Tetragonal V5GaGe2 from first principles

The starting structure is a guess, made by putting other elements into another crystal's structure, and relaxing or resizing it with learned potentials.

How was it computed?
We optimised the atoms and lattice with plane-wave r2SCAN in our DFT code, keeping the symmetry. We then ran the hybrid HSE06 (our DFT code) on the result. For comparison we relaxed it with PBEsol (our DFT code).

Computing times, on virtual CPUs of a shared AMD EPYC server
Method | k-points | One run
r2SCAN (our DFT code) | 7×7×7 | 1.9 min on 1 CPU
r2SCAN (VASP) | 7×7×7 | not given
PBEsol (our DFT code) | 7×7×7 | 76 s on 1 CPU
r2SCAN (our DFT code, second run) | 7×7×7 | 58 s on 1 CPU
HSE06 (our DFT code) | 7×7×7 | 56 s on 16 CPUs
One run is the wall time to compute the 16-atom cell from scratch, at fixed geometry with those k-points, plus any analysis of its bands, orbitals and charges, which differs between methods.

HSE06 tends to make a metal's bands too wide and its moments too large, so a GGA is often nearer to measurement. The density of states is a broadened average over interpolated bands, and can be 20% or more from the value at the Fermi level itself.

Where are the atoms?
The crystal is tetragonal (I4/mcm). Its primitive cell in POSCAR format:
V5GaGe2
1.0
-4.7744 4.7744 2.3923
4.7744 -4.7744 2.3923
4.7744 4.7744 -2.3923
V Ga Ge
10 2 4
Direct
0.25 0.75 0.5
0.75 0.25 0.5
0.7298 0.5762 0.306
0.2702 0.4238 0.694
0.5762 0.2702 0.8464
0.4238 0.7298 0.1536
0.7702 0.0762 0.8464
0.2298 0.9238 0.1536
0.9238 0.7702 0.694
0.0762 0.2298 0.306
0.75 0.75 0
0.25 0.25 0
0.1653 0.6653 0.8306
0.8347 0.3347 0.1694
0.6653 0.8347 0.5
0.3347 0.1653 0.5

What does the calculation predict?
Property | Method and value
Formation energy (eV/atom) | r2SCAN gives −0.388, PBEsol gives −0.397
Volume per atom (Å³) | r2SCAN gives 13.63, PBEsol gives 13.41
Bulk modulus (GPa) | PBEsol gives 187
Density of states within 0.4 eV of E_F (states/eV per atom) | r2SCAN gives 0.77, HSE06 gives 0.55, PBEsol gives 0.83
Shear modulus (GPa) | PBEsol gives 99
Debye temperature from elasticity (K) | PBEsol gives 516

It has no band gap in r2SCAN, and the states at the Fermi level are mainly V d. It has none in HSE06 either.

What is known of its stability?
At 0 K, PBEsol finds no imaginary vibration at the zone centre.